Relaxed structures: Cmcm YSi(010) on P42/n Ag4SiO4(101)

4 cells of YSi(010) on 1 of Ag4SiO4(101), with [001] along [010]; the film is strained by +2.3% and −3.6% in the plane and +0.2% along its normal. The learned potential PET-MAD placed the film on the substrate, for up to three pairs of terminations. DFT then relaxed up to 6 Å on each side of the interface, with the rest of the substrate held and the rest of the film rigid, and the same atoms of each slab alone.

The interface (48 Ag, 48 O, 36 Si and 24 Y atoms), relaxed in r2SCAN+rVV10:
156
Lattice="7.3961 0 0 0 8.7504 0 0 0 51.2" pbc="T T F"
O 0.759 3.264 6.669
Ag 1.616 1.443 6.853
Ag 5.052 5.008 6.903
O 2.464 8.317 7.023
O 4.976 0.315 7.524
Ag 4.138 2.467 7.615
Ag 0.98 6.978 7.603
O 7.091 5.389 7.93
Si 0.152 3.791 8.055
Si 3.741 8.165 8.057
O 4.182 6.602 8.192
O 6.176 2.993 8.488
Ag 2.92 4.978 8.757
Ag 6.529 0.443 8.936
O 1.25 3.72 9.283
O 3.211 8.69 9.542
Ag 2.342 1.916 9.652
Ag 6.147 6.161 9.757
Ag 5.088 3.384 10.298
O 0.452 0.692 10.585
Ag 1.316 7.492 10.696
O 2.425 5.73 11.044
Ag 4.534 0.236 11.16
O 4.966 6.502 11.518
Ag 0.804 4.439 11.584
O 6.903 2.802 11.944
Si 0 1.245 12.056
Si 3.698 5.62 12.056
O 4.191 4.064 12.168
O 6.14 0.334 12.576
Ag 2.895 2.44 12.581
Ag 6.593 6.607 12.911
O 1.256 1.167 13.103
Ag 2.408 8.172 13.438
O 3.205 6.187 13.511
Ag 6.106 3.588 13.769
Ag 4.989 0.779 14.297
Ag 1.29 4.945 14.627
O 0.493 6.93 14.554
O 2.442 3.2 14.962
Ag 4.501 6.51 15.154
Ag 0.803 1.926 15.484
O 4.954 4.033 15.489
O 6.903 0.303 15.897
Si 3.698 3.121 16.009
Si 0 7.497 16.009
O 4.191 1.565 16.121
O 6.14 6.585 16.529
Ag 2.895 8.692 16.533
Ag 6.593 4.108 16.863
O 1.256 7.418 17.055
Ag 2.408 5.673 17.391
O 3.205 3.688 17.463
Ag 6.106 1.089 17.721
Ag 4.989 7.03 18.249
O 0.493 4.431 18.507
Ag 1.29 2.446 18.579
O 2.442 0.701 18.915
Ag 4.501 4.011 19.106
O 4.954 1.534 19.441
Ag 0.803 8.178 19.437
O 6.903 6.555 19.849
Si 3.698 0.623 19.961
Si 0 4.998 19.961
O 4.191 7.816 20.073
O 6.14 4.086 20.481
Ag 2.895 6.193 20.486
Ag 6.593 1.609 20.816
O 1.256 4.919 21.008
Ag 2.408 3.174 21.343
O 3.205 1.189 21.416
Ag 6.106 7.341 21.673
Ag 4.989 4.531 22.201
O 0.493 1.933 22.459
Ag 1.29 8.698 22.532
O 2.442 6.953 22.867
Ag 4.501 1.512 23.059
Ag 0.803 5.679 23.389
O 4.954 7.786 23.394
O 6.903 4.056 23.802
Si 0 2.499 23.914
Si 3.698 6.874 23.914
O 4.191 5.317 24.026
O 6.158 1.567 24.424
Ag 2.833 3.744 24.51
Ag 6.791 8.127 24.902
O 1.227 2.412 25.007
Ag 2.205 0.526 25.231
Ag 6.033 5.491 25.399
O 3.235 7.37 25.4
Ag 4.586 1.93 25.945
Ag 1.312 6.548 26.119
Ag 0.381 4.171 26.952
O 2.671 4.352 27.057
O 6.401 0.084 27.3
O 6.122 2.791 27.446
Ag 4.03 8.32 27.465
Ag 2.559 1.918 27.64
Ag 6.565 6.63 27.805
Si 6.577 1.417 28.167
Si 3.108 4.967 28.449
O 4.313 6.097 28.597
O 0.673 1.629 28.862
Ag 6.144 4.244 29.312
O 1.968 5.756 29.38
Ag 2.207 8.454 29.421
O 3.655 3.826 29.529
O 5.732 1.344 29.594
Y 3.978 1.965 30.581
Y 3.947 6.022 30.829
Y 0.46 6.043 30.883
Y 0.146 1.639 30.959
Si 5.906 3.93 31.947
Si 5.83 8.129 31.935
Si 2.144 8.285 31.938
Si 1.995 3.829 32.005
Si 3.947 3.852 33.444
Si 0.26 8.204 33.476
Si 3.983 8.203 33.495
Si 0.257 3.849 33.583
Y 5.788 1.645 34.077
Y 2.131 1.658 34.091
Y 2.13 6.028 34.102
Y 5.801 6.03 34.12
Y 0.261 3.844 36.427
Y 3.959 3.844 36.427
Y 0.261 8.219 36.427
Y 3.959 8.219 36.427
Si 2.111 1.656 37.108
Si 5.809 1.656 37.108
Si 2.111 6.031 37.108
Si 5.809 6.031 37.108
Si 0.262 1.656 38.714
Si 3.96 1.656 38.714
Si 0.262 6.031 38.714
Si 3.96 6.031 38.714
Y 2.111 3.844 39.396
Y 5.809 3.844 39.396
Y 2.111 8.219 39.396
Y 5.809 8.219 39.396
Y 0.259 1.656 41.686
Y 3.957 1.656 41.686
Y 0.259 6.031 41.686
Y 3.957 6.031 41.686
Si 2.106 3.846 42.389
Si 5.804 3.846 42.389
Si 2.106 8.221 42.389
Si 5.804 8.221 42.389
Si 0.257 3.848 43.977
Si 3.955 3.848 43.977
Si 0.257 8.223 43.977
Si 3.955 8.223 43.977
Y 2.104 1.663 44.581
Y 5.802 1.663 44.581
Y 2.104 6.038 44.581
Y 5.802 6.038 44.581

The strained slab of Cmcm YSi(010) alone (24 Si and 24 Y atoms), relaxed in r2SCAN+rVV10:
48
Lattice="7.3961 0 0 0 8.7504 0 0 0 26.88" pbc="T T F"
Y 3.671 3.592 6.759
Y 7.369 3.592 6.759
Y 3.671 7.967 6.759
Y 7.369 7.967 6.759
Si 1.821 1.404 7.328
Si 5.52 1.404 7.328
Si 1.821 5.779 7.328
Si 5.52 5.779 7.328
Si 3.671 1.404 8.965
Si 7.369 1.404 8.965
Si 3.671 5.779 8.965
Si 7.369 5.779 8.965
Y 1.822 3.592 9.624
Y 5.52 3.592 9.624
Y 1.822 7.967 9.624
Y 5.52 7.967 9.624
Y 3.671 1.403 11.956
Y 7.369 1.403 11.956
Y 3.671 5.778 11.956
Y 7.369 5.778 11.956
Si 1.823 3.591 12.637
Si 5.521 3.591 12.637
Si 1.823 7.966 12.637
Si 5.521 7.966 12.637
Si 3.672 3.591 14.243
Si 7.37 3.591 14.243
Si 3.672 7.966 14.243
Si 7.37 7.966 14.243
Y 1.823 1.403 14.925
Y 5.521 1.403 14.925
Y 1.823 5.778 14.925
Y 5.521 5.778 14.925
Y 3.669 3.591 17.215
Y 7.367 3.591 17.215
Y 3.669 7.966 17.215
Y 7.367 7.966 17.215
Si 1.818 1.406 17.918
Si 5.516 1.406 17.918
Si 1.818 5.781 17.918
Si 5.516 5.781 17.918
Si 3.667 1.408 19.506
Si 7.365 1.408 19.506
Si 3.667 5.783 19.506
Si 7.365 5.783 19.506
Y 1.816 3.598 20.11
Y 5.514 3.598 20.11
Y 1.816 7.973 20.11
Y 5.514 7.973 20.11

The interface (48 Ag, 48 O, 36 Si and 24 Y atoms), relaxed in r2SCAN+rVV10:
156
Lattice="7.3961 0 0 0 8.7504 0 0 0 51.2" pbc="T T F"
Ag 6.712 8.604 6.698
O 0.667 3.166 6.849
Ag 1.577 1.387 7.033
O 2.452 8.267 7.192
O 4.871 0.406 7.708
Ag 1.083 6.804 7.682
Ag 4.123 2.648 7.864
O 7.098 5.382 8.105
Si 0.122 3.794 8.231
Si 3.706 8.124 8.267
O 4.222 6.611 8.354
O 6.191 2.985 8.76
Ag 2.97 5.006 8.907
Ag 6.347 0.577 9.326
O 1.305 3.734 9.405
O 3.192 8.706 9.728
Ag 2.32 1.918 9.813
Ag 6.059 6.109 9.874
Ag 5.09 3.403 10.536
O 0.46 0.684 10.815
Ag 1.295 7.472 10.926
O 2.426 5.729 11.264
Ag 4.45 0.204 11.444
Ag 0.807 4.42 11.738
O 4.973 6.487 11.72
O 6.903 2.802 12.166
Si 0 1.245 12.278
Si 3.698 5.62 12.278
O 4.191 4.064 12.39
O 6.14 0.334 12.798
Ag 2.895 2.44 12.802
Ag 6.593 6.607 13.132
O 1.256 1.167 13.324
O 3.205 6.187 13.732
Ag 2.408 8.172 13.66
Ag 6.106 3.588 13.99
Ag 4.989 0.779 14.518
Ag 1.29 4.945 14.848
O 0.493 6.93 14.776
O 2.442 3.2 15.184
Ag 4.501 6.51 15.375
Ag 0.803 1.926 15.706
O 4.954 4.033 15.71
O 6.903 0.303 16.118
Si 3.698 3.121 16.23
Si 0 7.497 16.23
O 4.191 1.565 16.342
O 6.14 6.585 16.75
Ag 2.895 8.692 16.755
Ag 6.593 4.108 17.085
O 1.256 7.418 17.277
Ag 2.408 5.673 17.612
O 3.205 3.688 17.684
Ag 6.106 1.089 17.942
Ag 4.989 7.03 18.47
O 0.493 4.431 18.728
Ag 1.29 2.446 18.8
O 2.442 0.701 19.136
Ag 4.501 4.011 19.328
O 4.954 1.534 19.663
Ag 0.803 8.178 19.658
O 6.903 6.555 20.07
Si 3.698 0.623 20.183
Si 0 4.998 20.183
O 4.191 7.816 20.295
O 6.14 4.086 20.702
Ag 2.895 6.193 20.707
Ag 6.593 1.609 21.037
O 1.256 4.919 21.229
O 3.205 1.189 21.637
Ag 2.408 3.174 21.565
Ag 6.106 7.341 21.895
Ag 4.989 4.531 22.423
O 0.493 1.933 22.681
Ag 1.29 8.698 22.753
O 2.442 6.953 23.088
Ag 4.501 1.512 23.28
Ag 0.803 5.679 23.61
O 4.954 7.786 23.615
O 6.903 4.056 24.023
Si 0 2.499 24.135
Si 3.698 6.874 24.135
O 4.191 5.317 24.247
O 6.127 1.637 24.694
Ag 2.846 3.761 24.715
Ag 6.588 7.998 25.119
O 1.241 2.418 25.205
Ag 2.422 0.635 25.452
O 3.175 7.345 25.599
Ag 6.18 5.135 25.733
Ag 1.393 6.098 26.445
Ag 4.919 1.885 26.521
O 0.58 8.354 26.771
O 3.525 3.842 27.107
Ag 0.722 3.593 27.159
Ag 4.28 8.114 27.405
O 5.292 5.893 27.524
Ag 2.723 1.75 28.113
Si 4.408 4.684 28.124
Si 0.435 8.717 28.311
O 0.399 1.59 28.661
O 5.259 3.606 29.127
O 6.502 8.151 29.08
Ag 1.339 5.284 29.164
O 1.585 8.011 29.303
Ag 4.91 1.071 29.445
O 3.563 5.448 29.37
Ag 6.257 5.923 29.683
Y 7.203 3.041 30.216
Y 3.374 7.486 30.427
Y 3.712 3.662 30.87
Y 0.009 8.035 31.104
Si 5.394 1.304 31.928
Si 1.889 1.359 31.884
Si 1.622 5.581 31.9
Si 5.585 5.698 32.004
Si 7.353 1.42 33.383
Si 3.6 5.783 33.376
Si 3.627 1.473 33.533
Si 7.339 5.828 33.575
Y 5.5 3.59 34.047
Y 1.773 3.583 34.058
Y 1.817 7.985 34.059
Y 5.445 7.965 34.063
Y 3.635 1.434 36.391
Y 7.332 1.434 36.391
Y 3.635 5.809 36.391
Y 7.332 5.809 36.391
Si 1.786 3.622 37.072
Si 5.484 3.622 37.072
Si 1.786 7.997 37.072
Si 5.484 7.997 37.072
Si 3.635 3.622 38.678
Si 7.333 3.622 38.678
Si 3.635 7.997 38.678
Si 7.333 7.997 38.678
Y 1.786 1.434 39.359
Y 5.484 1.434 39.359
Y 1.786 5.809 39.359
Y 5.484 5.809 39.359
Y 3.632 3.622 41.649
Y 7.33 3.622 41.649
Y 3.632 7.997 41.649
Y 7.33 7.997 41.649
Si 1.781 1.437 42.352
Si 5.479 1.437 42.352
Si 1.781 5.812 42.352
Si 5.479 5.812 42.352
Si 3.63 1.439 43.941
Si 7.328 1.439 43.941
Si 3.63 5.814 43.941
Si 7.328 5.814 43.941
Y 1.779 3.629 44.545
Y 5.477 3.629 44.545
Y 1.779 8.004 44.545
Y 5.477 8.004 44.545
